Relaxed surfaces of Ag2AuF (R3m)

Miller indices refer to the conventional cell with roughly a = 3.0 Å, c = 24.5 Å. A slab's termination, or an adsorbate's site, needn't be the most stable one. Unless it was free, the lattice is the bulk crystal's, which may come from another functional.

A (0001) slab with H2O added as an adsorbate (32 Ag, 16 Au, 16 F, 2 H and 1 O atoms), relaxed in r2SCAN with the first 36 atoms held:
67
Lattice="5.926 5.1321 0 -5.926 5.1321 0 0 0 30.6548" pbc="T T F"
F -4.445 6.102 6.303
F -1.482 6.102 6.303
F 1.482 6.102 6.303
F 4.445 6.102 6.303
Ag -1.482 2.615 7.728
Ag 1.482 2.615 7.728
Ag -2.963 5.021 7.684
Ag 0 5.021 7.684
Ag 2.963 5.021 7.684
Ag -1.482 7.747 7.728
Ag 1.482 7.747 7.728
Ag 0 10.153 7.684
Au -2.963 3.421 10.027
Au 0 3.421 10.027
Au 2.963 3.421 10.027
Au -4.445 5.987 10.027
Au -1.482 5.987 10.027
Au 1.482 5.987 10.027
Au 4.445 5.987 10.027
Au 0 8.553 10.027
Ag 0 0 12.324
Ag -1.482 2.566 12.324
Ag 1.482 2.566 12.324
Ag -2.963 5.132 12.324
Ag 0 5.132 12.324
Ag 2.963 5.132 12.324
Ag -1.482 7.698 12.324
Ag 1.482 7.698 12.324
F 0 1.711 14.077
F -4.445 4.277 14.077
F -1.482 4.277 14.077
F 1.482 4.277 14.077
F 4.445 4.277 14.077
F -2.963 6.843 14.077
F 0 6.843 14.077
F 2.963 6.843 14.077
Ag 0 3.4 15.837
Ag 0 8.531 15.844
Ag -2.961 3.41 15.856
Ag 2.959 3.405 15.861
Ag -4.438 5.988 15.86
Ag -1.478 5.992 15.871
Ag 1.471 5.988 15.866
Ag 4.438 5.986 15.858
Au -4.458 4.262 18.133
Au -1.453 4.267 18.138
Au 1.458 4.268 18.143
Au 4.452 4.253 18.131
Au 2.945 6.808 18.148
Au 0.004 1.715 18.157
Au -2.955 6.807 18.172
Au -0.006 6.852 18.21
Ag -2.939 3.293 20.381
Ag 2.951 3.287 20.419
Ag -4.456 5.974 20.45
Ag 4.463 5.974 20.404
Ag 0.006 3.329 20.489
Ag -1.559 6.015 20.522
Ag 1.515 6.037 20.499
Ag -0.017 8.496 20.499
F 3.076 4.92 21.858
F -0.022 5.1 21.85
F -3.138 4.797 21.968
F -0.041 1.547 22.058
O 0.285 9.182 22.642
H -4.68 4.22 22.713
H -0.097 10.076 22.74

A (0001) slab (32 Ag, 16 Au and 16 F atoms), relaxed in r2SCAN with the first 36 atoms held:
64
Lattice="5.926 5.1321 0 -5.926 5.1321 0 0 0 30.6548" pbc="T T F"
F -2.963 4.957 6.317
F 0 4.957 6.317
F 2.963 4.957 6.317
F 0 10.089 6.317
Ag -2.963 3.304 7.723
Ag 0 3.304 7.723
Ag 2.963 3.304 7.723
Ag -4.445 6.052 7.666
Ag -1.482 6.052 7.666
Ag 1.482 6.052 7.666
Ag 4.445 6.052 7.666
Ag 0 8.436 7.723
Au 0 1.711 10
Au -4.445 4.277 10
Au -1.482 4.277 10
Au 1.482 4.277 10
Au 4.445 4.277 10
Au -2.963 6.843 10
Au 0 6.843 10
Au 2.963 6.843 10
Ag -2.963 3.421 12.3
Ag 0 3.421 12.3
Ag 2.963 3.421 12.3
Ag -4.445 5.987 12.3
Ag -1.482 5.987 12.3
Ag 1.482 5.987 12.3
Ag 4.445 5.987 12.3
Ag 0 8.553 12.3
F 0 1.711 14.077
F -4.445 4.277 14.077
F -1.482 4.277 14.077
F 1.482 4.277 14.077
F 4.445 4.277 14.077
F -2.963 6.843 14.077
F 0 6.843 14.077
F 2.963 6.843 14.077
Ag -1.478 2.555 15.844
Ag 1.48 2.57 15.835
Ag -2.967 5.126 15.837
Ag 0 5.131 15.827
Ag 2.965 5.122 15.832
Ag 5.921 5.13 15.826
Ag -1.487 7.7 15.844
Ag 1.479 7.706 15.835
Au -2.943 3.415 18.12
Au 0.006 3.44 18.137
Au 2.921 3.426 18.14
Au 4.452 5.944 18.14
Au -4.478 5.988 18.123
Au -1.466 5.989 18.111
Au 1.486 5.998 18.114
Au -0.003 8.557 18.135
Ag -1.468 2.653 20.435
Ag -2.878 5.097 20.394
Ag 2.979 5.178 20.428
Ag -1.632 7.757 20.404
Ag 1.601 7.753 20.419
Ag 1.431 2.46 20.453
Ag -0.082 5.127 20.457
Ag -0.015 10.146 20.502
F 1.477 4.243 21.824
F -0.029 7.067 21.759
F -4.287 5.809 21.91
F 4.458 6.143 21.896

A (0001) slab (32 Ag, 16 Au and 16 F atoms), relaxed in r2SCAN with the first 36 atoms held:
64
Lattice="5.926 5.1321 0 -5.926 5.1321 0 0 0 30.6548" pbc="T T F"
F -4.445 6.102 6.303
F -1.482 6.102 6.303
F 1.482 6.102 6.303
F 4.445 6.102 6.303
Ag -1.482 2.615 7.728
Ag 1.482 2.615 7.728
Ag -2.963 5.021 7.684
Ag 0 5.021 7.684
Ag 2.963 5.021 7.684
Ag -1.482 7.747 7.728
Ag 1.482 7.747 7.728
Ag 0 10.153 7.684
Au -2.963 3.421 10.027
Au 0 3.421 10.027
Au 2.963 3.421 10.027
Au -4.445 5.987 10.027
Au -1.482 5.987 10.027
Au 1.482 5.987 10.027
Au 4.445 5.987 10.027
Au 0 8.553 10.027
Ag 0 0 12.324
Ag -1.482 2.566 12.324
Ag 1.482 2.566 12.324
Ag -2.963 5.132 12.324
Ag 0 5.132 12.324
Ag 2.963 5.132 12.324
Ag -1.482 7.698 12.324
Ag 1.482 7.698 12.324
F 0 1.711 14.077
F -4.445 4.277 14.077
F -1.482 4.277 14.077
F 1.482 4.277 14.077
F 4.445 4.277 14.077
F -2.963 6.843 14.077
F 0 6.843 14.077
F 2.963 6.843 14.077
Ag -0.004 3.405 15.843
Ag 0.002 8.548 15.849
Ag -2.963 3.42 15.857
Ag 2.962 3.418 15.856
Ag -4.446 6.003 15.864
Ag -1.486 5.994 15.862
Ag 1.49 5.992 15.861
Ag 4.443 6.002 15.864
Au -4.427 4.29 18.128
Au -1.465 4.277 18.15
Au 1.455 4.273 18.142
Au 4.43 4.285 18.126
Au -0.005 1.726 18.183
Au -2.952 6.831 18.171
Au 0.003 6.837 18.155
Au 2.952 6.831 18.176
Ag -2.949 3.298 20.446
Ag 2.938 3.305 20.425
Ag 0.008 8.55 20.399
Ag -0.012 3.399 20.483
Ag 4.481 5.948 20.468
Ag -4.484 5.967 20.463
Ag -1.502 6.098 20.497
Ag 1.504 6.079 20.497
F 3.009 4.935 21.858
F -3.023 4.954 21.857
F -0.01 5.165 21.868
F -0.004 1.688 21.989

A (0001) slab with NH3 added as an adsorbate (32 Ag, 16 Au, 16 F, 3 H and 1 N atoms), relaxed in r2SCAN with the first 36 atoms held:
68
Lattice="5.926 5.1321 0 -5.926 5.1321 0 0 0 30.6548" pbc="T T F"
F -2.963 4.957 6.317
F 0 4.957 6.317
F 2.963 4.957 6.317
F 0 10.089 6.317
Ag -2.963 3.304 7.723
Ag 0 3.304 7.723
Ag 2.963 3.304 7.723
Ag -4.445 6.052 7.666
Ag -1.482 6.052 7.666
Ag 1.482 6.052 7.666
Ag 4.445 6.052 7.666
Ag 0 8.436 7.723
Au 0 1.711 10
Au -4.445 4.277 10
Au -1.482 4.277 10
Au 1.482 4.277 10
Au 4.445 4.277 10
Au -2.963 6.843 10
Au 0 6.843 10
Au 2.963 6.843 10
Ag -2.963 3.421 12.3
Ag 0 3.421 12.3
Ag 2.963 3.421 12.3
Ag -4.445 5.987 12.3
Ag -1.482 5.987 12.3
Ag 1.482 5.987 12.3
Ag 4.445 5.987 12.3
Ag 0 8.553 12.3
F 0 1.711 14.077
F -4.445 4.277 14.077
F -1.482 4.277 14.077
F 1.482 4.277 14.077
F 4.445 4.277 14.077
F -2.963 6.843 14.077
F 0 6.843 14.077
F 2.963 6.843 14.077
Ag 0.004 0.004 15.832
Ag -1.483 2.567 15.848
Ag 1.481 2.567 15.839
Ag -2.969 5.135 15.832
Ag 0.001 5.126 15.826
Ag 2.961 5.126 15.826
Ag -1.481 7.699 15.848
Ag 1.481 7.716 15.829
Au -2.975 3.438 18.142
Au 0.023 3.428 18.136
Au 2.938 3.428 18.136
Au -1.485 5.959 18.112
Au 1.481 6.024 18.109
Au 4.446 5.959 18.112
Au 0.01 8.57 18.141
Au -4.446 5.997 18.154
Ag -1.441 2.64 20.393
Ag -0.025 5.126 20.4
Ag 2.985 5.126 20.4
Ag 1.48 7.747 20.446
Ag -1.524 7.772 20.393
Ag 1.48 2.455 20.511
Ag -2.861 5.109 20.476
Ag 5.821 5.108 20.474
F 1.48 4.271 21.882
F -4.448 5.653 21.957
F -1.209 6.295 21.99
F 4.162 6.299 21.991
N 1.477 7.446 22.64
H 0.644 6.918 22.892
H 2.31 6.918 22.892
H 1.477 8.333 23.132

A (0001) slab with NH3 added as an adsorbate (32 Ag, 16 Au, 16 F, 3 H and 1 N atoms), relaxed in r2SCAN with the first 36 atoms held:
68
Lattice="5.926 5.1321 0 -5.926 5.1321 0 0 0 30.6548" pbc="T T F"
F -4.445 6.102 6.303
F -1.482 6.102 6.303
F 1.482 6.102 6.303
F 4.445 6.102 6.303
Ag -1.482 2.615 7.728
Ag 1.482 2.615 7.728
Ag -2.963 5.021 7.684
Ag 0 5.021 7.684
Ag 2.963 5.021 7.684
Ag -1.482 7.747 7.728
Ag 1.482 7.747 7.728
Ag 0 10.153 7.684
Au -2.963 3.421 10.027
Au 0 3.421 10.027
Au 2.963 3.421 10.027
Au -4.445 5.987 10.027
Au -1.482 5.987 10.027
Au 1.482 5.987 10.027
Au 4.445 5.987 10.027
Au 0 8.553 10.027
Ag 0 0 12.324
Ag -1.482 2.566 12.324
Ag 1.482 2.566 12.324
Ag -2.963 5.132 12.324
Ag 0 5.132 12.324
Ag 2.963 5.132 12.324
Ag -1.482 7.698 12.324
Ag 1.482 7.698 12.324
F 0 1.711 14.077
F -4.445 4.277 14.077
F -1.482 4.277 14.077
F 1.482 4.277 14.077
F 4.445 4.277 14.077
F -2.963 6.843 14.077
F 0 6.843 14.077
F 2.963 6.843 14.077
Ag 0 3.416 15.838
Ag 0 8.545 15.842
Ag -2.963 3.425 15.861
Ag 2.963 3.425 15.861
Ag -4.439 6.002 15.861
Ag -1.479 6.002 15.864
Ag 1.479 6.002 15.864
Ag 4.439 6.002 15.861
Au -4.464 4.282 18.14
Au -1.459 4.29 18.14
Au 1.459 4.29 18.14
Au 4.464 4.282 18.14
Au 0 1.75 18.165
Au -2.956 6.831 18.161
Au 2.956 6.831 18.161
Au 0 6.866 18.199
Ag -2.948 3.327 20.406
Ag 2.948 3.327 20.406
Ag -4.468 6.013 20.436
Ag 4.468 6.013 20.436
Ag 0 3.419 20.51
Ag -1.566 6.028 20.495
Ag 1.566 6.028 20.495
Ag 0 8.504 20.488
F 0 5.258 21.902
F 0 1.647 22.028
F -3.17 4.873 21.951
F 3.17 4.873 21.951
N 0 8.931 22.677
H -0.828 9.478 22.902
H 0.828 9.478 22.902
H 0 8.087 23.239

A (0001) slab (32 Ag, 16 Au and 16 F atoms), relaxed in r2SCAN with the first 36 atoms held:
64
Lattice="5.926 5.1321 0 -5.926 5.1321 0 0 0 30.6548" pbc="T T F"
F -2.963 4.957 6.317
F 0 4.957 6.317
F 2.963 4.957 6.317
F 0 10.089 6.317
Ag -2.963 3.304 7.723
Ag 0 3.304 7.723
Ag 2.963 3.304 7.723
Ag -4.445 6.052 7.666
Ag -1.482 6.052 7.666
Ag 1.482 6.052 7.666
Ag 4.445 6.052 7.666
Ag 0 8.436 7.723
Au 0 1.711 10
Au -4.445 4.277 10
Au -1.482 4.277 10
Au 1.482 4.277 10
Au 4.445 4.277 10
Au -2.963 6.843 10
Au 0 6.843 10
Au 2.963 6.843 10
Ag -2.963 3.421 12.3
Ag 0 3.421 12.3
Ag 2.963 3.421 12.3
Ag -4.445 5.987 12.3
Ag -1.482 5.987 12.3
Ag 1.482 5.987 12.3
Ag 4.445 5.987 12.3
Ag 0 8.553 12.3
F 0 1.711 14.077
F -4.445 4.277 14.077
F -1.482 4.277 14.077
F 1.482 4.277 14.077
F 4.445 4.277 14.077
F -2.963 6.843 14.077
F 0 6.843 14.077
F 2.963 6.843 14.077
Ag -1.48 2.564 15.84
Ag 1.481 2.57 15.836
Ag -5.92 5.135 15.834
Ag -2.969 5.135 15.833
Ag -0.003 5.128 15.826
Ag 2.966 5.128 15.826
Ag -1.484 7.696 15.84
Ag 1.481 7.716 15.845
Au -2.935 3.446 18.131
Au 0.029 3.425 18.139
Au 2.934 3.425 18.139
Au -4.445 5.984 18.147
Au -1.488 5.981 18.119
Au 1.481 5.989 18.097
Au 4.45 5.981 18.119
Au -0.028 8.578 18.132
Ag -1.466 2.645 20.419
Ag -0.023 5.16 20.408
Ag 2.986 5.16 20.408
Ag 1.482 7.706 20.388
Ag -1.497 7.777 20.42
Ag 1.481 2.475 20.467
Ag -2.92 5.028 20.5
Ag -0.046 10.161 20.5
F 1.481 4.264 21.829
F -4.446 5.859 21.916
F -1.405 6.179 21.902
F 4.365 6.181 21.902

A (01-12) slab (8 Ag, 4 Au and 4 F atoms), relaxed in r2SCAN with the first 8 atoms held:
16
Lattice="2.963 0 0 0 8.3055 0 0 0 23.2439" pbc="T T F"
Au 1.482 1.353 9.711
Ag 0 7.236 10.075
F 1.482 5.343 10.551
Ag 0 3.428 11.022
Au 0 0.825 12.222
Ag 1.482 6.707 12.586
F 0 4.815 13.062
Ag 1.482 2.9 13.533
Au 0 1.74 7.372
Ag 1.482 7.661 7.564
F 0 5.8 7.831
Ag 1.482 3.961 8.376
Au 1.482 0.27 14.711
Ag 0 6.186 15.213
F 1.482 4.356 15.797
Ag 0 2.409 15.869

A (01-12) slab (8 Ag, 4 Au and 4 F atoms), relaxed in r2SCAN with the first 8 atoms held:
16
Lattice="2.963 0 0 0 8.3055 0 0 0 23.2439" pbc="T T F"
Au 0 1.74 6.122
Ag 1.482 7.661 6.314
F 0 5.8 6.581
Ag 1.482 3.961 7.126
Au 1.482 1.353 8.461
Ag 0 7.236 8.825
F 1.482 5.343 9.301
Ag 0 3.428 9.772
Au 0 0.786 10.953
Ag 1.482 6.651 11.426
F 0 4.768 11.826
Ag 1.482 2.901 12.229
Au 1.482 0.303 13.46
Ag 0 6.223 14.009
Ag 0 2.467 14.582
F 1.482 4.404 14.586

A (01-12) slab (8 Ag, 4 Au and 4 F atoms), relaxed in r2SCAN with the first 8 atoms held:
16
Lattice="2.963 0 0 0 8.3055 0 0 0 23.2439" pbc="T T F"
Ag 0 2.409 6.125
F 1.482 4.356 6.197
Ag 0 6.186 6.781
Au 1.482 0.27 7.283
Ag 1.482 2.9 8.461
F 0 4.815 8.932
Ag 1.482 6.707 9.408
Au 0 0.825 9.772
Ag 0 3.521 11.031
F 1.482 5.418 11.511
Ag 0 7.258 11.985
Au 1.482 1.386 12.148
Ag 1.482 3.976 13.662
F 0 5.799 14.24
Au 0 1.718 14.499
Ag 1.482 7.661 14.46

A (01-12) slab with H2O added as an adsorbate (24 Ag, 12 Au, 12 F, 2 H and 1 O atoms), relaxed in r2SCAN with the first 24 atoms held:
51
Lattice="2.963 8.3055 0 -8.889 0 0 0 0 23.2439" pbc="T T F"
Au -5.926 1.74 6.122
Au -2.963 1.74 6.122
Au 0 1.74 6.122
Ag -4.445 7.661 6.314
Ag -1.482 7.661 6.314
Ag 1.482 7.661 6.314
F -5.926 5.8 6.581
F -2.963 5.8 6.581
F 0 5.8 6.581
Ag -7.408 3.961 7.126
Ag -4.445 3.961 7.126
Ag -1.482 3.961 7.126
Au -7.408 1.353 8.461
Au -4.445 1.353 8.461
Au -1.482 1.353 8.461
Ag -5.926 7.236 8.825
Ag -2.963 7.236 8.825
Ag 0 7.236 8.825
F -4.445 5.343 9.301
F -1.482 5.343 9.301
F 1.482 5.343 9.301
Ag -5.926 3.428 9.772
Ag -2.963 3.428 9.772
Ag 0 3.428 9.772
Au -5.925 0.813 10.933
Au -2.96 0.805 10.936
Au 0.004 0.8 10.942
Ag -4.441 6.623 11.386
Ag 1.488 6.635 11.38
Ag -1.49 6.664 11.418
F -5.941 4.746 11.807
F -2.939 4.743 11.81
F 0.001 4.762 11.836
Ag -7.455 2.902 12.349
Ag -4.442 2.904 12.255
Ag -1.429 2.899 12.346
Au -7.337 0.264 13.384
Au -1.531 0.263 13.385
Au -4.449 0.309 13.461
Ag -2.988 6.228 14.003
Ag -0.021 6.246 13.963
Ag -5.874 6.28 13.996
F -4.438 4.326 14.548
Ag -5.936 2.441 14.613
Ag -2.944 2.419 14.617
F -1.58 4.501 14.616
F 1.594 4.562 14.589
Ag 0.007 1.968 14.863
H 0.782 4.065 16.03
H -0.722 4.047 16.067
O 0.046 3.593 16.475

A (01-12) slab with H2O added as an adsorbate (24 Ag, 12 Au, 12 F, 2 H and 1 O atoms), relaxed in r2SCAN with the first 24 atoms held:
51
Lattice="2.963 8.3055 0 -8.889 0 0 0 0 23.2439" pbc="T T F"
Au -5.926 1.74 6.122
Au -2.963 1.74 6.122
Au 0 1.74 6.122
Ag -4.445 7.661 6.314
Ag -1.482 7.661 6.314
Ag 1.482 7.661 6.314
F -5.926 5.8 6.581
F -2.963 5.8 6.581
F 0 5.8 6.581
Ag -7.408 3.961 7.126
Ag -4.445 3.961 7.126
Ag -1.482 3.961 7.126
Au -7.408 1.353 8.461
Au -4.445 1.353 8.461
Au -1.482 1.353 8.461
Ag -5.926 7.236 8.825
Ag -2.963 7.236 8.825
Ag 0 7.236 8.825
F -4.445 5.343 9.301
F -1.482 5.343 9.301
F 1.482 5.343 9.301
Ag -5.926 3.428 9.772
Ag -2.963 3.428 9.772
Ag 0 3.428 9.772
Au -5.927 0.812 10.923
Au -2.967 0.797 10.943
Au 0.014 0.813 10.912
Ag -4.432 6.644 11.408
Ag -1.489 6.647 11.406
Ag 1.47 6.624 11.381
F -5.923 4.755 11.795
F -2.908 4.746 11.879
F -0.051 4.763 11.887
Ag -7.438 2.926 12.295
Ag -4.407 2.923 12.301
Ag -1.479 2.857 12.321
Au -7.401 0.311 13.404
Au -4.506 0.302 13.387
Au -1.405 0.261 13.361
Ag -5.929 6.192 13.988
Ag -3.051 6.289 13.992
Ag 0.08 6.335 14.018
F -4.426 4.393 14.497
F 1.436 4.367 14.523
Ag -5.917 2.446 14.623
Ag -3.024 2.15 14.716
Ag 0.068 2.249 14.716
O -1.488 5.562 15.641
H -1.501 4.567 15.869
F -1.514 3.144 16.051
H -1.501 6.057 16.465

A (01-12) slab with H2O added as an adsorbate (24 Ag, 12 Au, 12 F, 2 H and 1 O atoms), relaxed in r2SCAN with the first 24 atoms held:
51
Lattice="2.963 8.3055 0 -8.889 0 0 0 0 23.2439" pbc="T T F"
Ag -5.926 2.409 6.125
Ag -2.963 2.409 6.125
Ag 0 2.409 6.125
F -4.445 4.356 6.197
F -1.482 4.356 6.197
F 1.482 4.356 6.197
Ag -5.926 6.186 6.781
Ag -2.963 6.186 6.781
Ag 0 6.186 6.781
Au -7.408 0.27 7.283
Au -4.445 0.27 7.283
Au -1.482 0.27 7.283
Ag -7.408 2.9 8.461
Ag -4.445 2.9 8.461
Ag -1.482 2.9 8.461
F -5.926 4.815 8.932
F -2.963 4.815 8.932
F 0 4.815 8.932
Ag -4.445 6.707 9.408
Ag -1.482 6.707 9.408
Ag 1.482 6.707 9.408
Au -5.926 0.825 9.772
Au -2.963 0.825 9.772
Au 0 0.825 9.772
Ag -5.921 3.522 11.008
Ag -2.953 3.523 11.024
Ag -0.013 3.516 11.015
F -4.456 5.444 11.496
F -1.47 5.44 11.501
F 1.48 5.44 11.516
Ag -5.936 7.282 12.022
Ag -2.961 7.278 11.983
Ag 0.01 7.278 12.026
Au -7.405 1.403 12.143
Au -4.444 1.404 12.145
Au -1.483 1.392 12.184
Ag -7.388 4.033 13.579
Ag -4.437 4.043 13.616
Ag -1.506 4.03 13.645
F -0.062 5.807 14.246
F -2.963 5.913 14.174
F -5.862 5.828 14.258
Au -5.922 1.814 14.508
Au -2.996 1.84 14.511
Au 0.033 1.855 14.507
Ag -4.45 7.773 14.457
Ag -1.474 7.762 14.459
Ag 1.487 7.84 14.535
H 0.715 5.908 16.026
H -6.664 5.911 16.083
O 1.455 6.374 16.449

A (01-12) slab with NH3 added as an adsorbate (24 Ag, 12 Au, 12 F, 3 H and 1 N atoms), relaxed in r2SCAN with the first 24 atoms held:
52
Lattice="2.963 8.3055 0 -8.889 0 0 0 0 23.2439" pbc="T T F"
Au -5.926 1.74 6.122
Au -2.963 1.74 6.122
Au 0 1.74 6.122
Ag -4.445 7.661 6.314
Ag -1.482 7.661 6.314
Ag 1.482 7.661 6.314
F -5.926 5.8 6.581
F -2.963 5.8 6.581
F 0 5.8 6.581
Ag -7.408 3.961 7.126
Ag -4.445 3.961 7.126
Ag -1.482 3.961 7.126
Au -7.408 1.353 8.461
Au -4.445 1.353 8.461
Au -1.482 1.353 8.461
Ag -5.926 7.236 8.825
Ag -2.963 7.236 8.825
Ag 0 7.236 8.825
F -4.445 5.343 9.301
F -1.482 5.343 9.301
F 1.482 5.343 9.301
Ag -5.926 3.428 9.772
Ag -2.963 3.428 9.772
Ag 0 3.428 9.772
Au -5.936 0.812 10.938
Au -2.958 0.805 10.939
Au -0.001 0.806 10.946
Ag -4.444 6.628 11.384
Ag 1.489 6.638 11.378
Ag -1.494 6.666 11.413
F -5.934 4.747 11.811
F -2.954 4.741 11.808
F 0.002 4.769 11.811
Ag -4.446 2.899 12.242
Ag -7.464 2.91 12.356
Ag -1.426 2.909 12.357
Au -7.353 0.267 13.395
Au -1.533 0.264 13.393
Au -4.455 0.305 13.462
Ag -0.024 6.23 13.948
Ag -2.993 6.217 13.987
Ag -5.881 6.273 13.995
F -1.568 4.476 14.528
F 1.584 4.542 14.536
Ag -5.932 2.45 14.6
Ag -2.96 2.425 14.606
F -4.439 4.338 14.642
Ag -0.007 1.956 14.909
H 0.803 4.056 16.22
H -0.813 4.006 16.378
N 0.035 3.476 16.558
H 0.135 3.277 17.544

A (01-12) slab with NH3 added as an adsorbate (24 Ag, 12 Au, 12 F, 3 H and 1 N atoms), relaxed in r2SCAN with the first 24 atoms held:
52
Lattice="2.963 8.3055 0 -8.889 0 0 0 0 23.2439" pbc="T T F"
Ag -5.926 2.409 6.125
Ag -2.963 2.409 6.125
Ag 0 2.409 6.125
F -4.445 4.356 6.197
F -1.482 4.356 6.197
F 1.482 4.356 6.197
Ag -5.926 6.186 6.781
Ag -2.963 6.186 6.781
Ag 0 6.186 6.781
Au -7.408 0.27 7.283
Au -4.445 0.27 7.283
Au -1.482 0.27 7.283
Ag -7.408 2.9 8.461
Ag -4.445 2.9 8.461
Ag -1.482 2.9 8.461
F -5.926 4.815 8.932
F -2.963 4.815 8.932
F 0 4.815 8.932
Ag -4.445 6.707 9.408
Ag -1.482 6.707 9.408
Ag 1.482 6.707 9.408
Au -5.926 0.825 9.772
Au -2.963 0.825 9.772
Au 0 0.825 9.772
Ag -5.918 3.523 11.011
Ag -2.949 3.517 11.024
Ag -0.019 3.511 11.016
F -4.444 5.443 11.49
F -1.481 5.439 11.499
F 1.478 5.426 11.487
Ag -5.941 7.277 12.02
Ag -2.961 7.278 11.983
Ag 0.015 7.271 12.027
Au -7.405 1.405 12.141
Au -4.443 1.402 12.142
Au -1.482 1.381 12.194
Ag -1.504 4.039 13.65
Ag -7.384 4.052 13.589
Ag -4.44 4.058 13.617
F -0.059 5.831 14.169
F -5.87 5.86 14.167
F -2.964 5.914 14.224
Ag -4.447 7.782 14.446
Ag -1.477 7.771 14.448
Au -5.922 1.825 14.509
Au -3.002 1.858 14.512
Au 0.039 1.872 14.508
Ag 1.486 7.854 14.569
H 0.671 5.957 16.269
H -6.598 6.025 16.439
N 1.443 6.575 16.5
H 1.329 6.92 17.443

A (01-12) slab (24 Ag, 12 Au and 12 F atoms), relaxed in r2SCAN with the first 24 atoms held:
48
Lattice="2.963 8.3055 0 -8.889 0 0 0 0 23.2439" pbc="T T F"
Au -5.926 1.74 6.122
Au -2.963 1.74 6.122
Au 0 1.74 6.122
Ag -4.445 7.661 6.314
Ag -1.482 7.661 6.314
Ag 1.482 7.661 6.314
F -5.926 5.8 6.581
F -2.963 5.8 6.581
F 0 5.8 6.581
Ag -7.408 3.961 7.126
Ag -4.445 3.961 7.126
Ag -1.482 3.961 7.126
Au -7.408 1.353 8.461
Au -4.445 1.353 8.461
Au -1.482 1.353 8.461
Ag -5.926 7.236 8.825
Ag -2.963 7.236 8.825
Ag 0 7.236 8.825
F -4.445 5.343 9.301
F -1.482 5.343 9.301
F 1.482 5.343 9.301
Ag -5.926 3.428 9.772
Ag -2.963 3.428 9.772
Ag 0 3.428 9.772
Au -5.927 0.785 10.951
Au -2.964 0.785 10.951
Au -0.001 0.785 10.951
Ag -4.445 6.65 11.429
Ag -1.482 6.649 11.429
Ag 1.481 6.65 11.429
F -5.926 4.762 11.82
F -2.963 4.763 11.818
F 0 4.763 11.82
Ag -7.408 2.89 12.235
Ag -4.445 2.89 12.234
Ag -1.481 2.891 12.235
Au -7.408 0.284 13.477
Au -4.445 0.283 13.475
Au -1.482 0.284 13.476
Ag -5.927 6.209 14.014
Ag -2.965 6.21 14.016
Ag -0.002 6.21 14.015
Ag -5.926 2.434 14.588
Ag -2.963 2.435 14.586
Ag 0 2.435 14.588
F -4.446 4.375 14.565
F -1.483 4.376 14.565
F 1.48 4.377 14.563
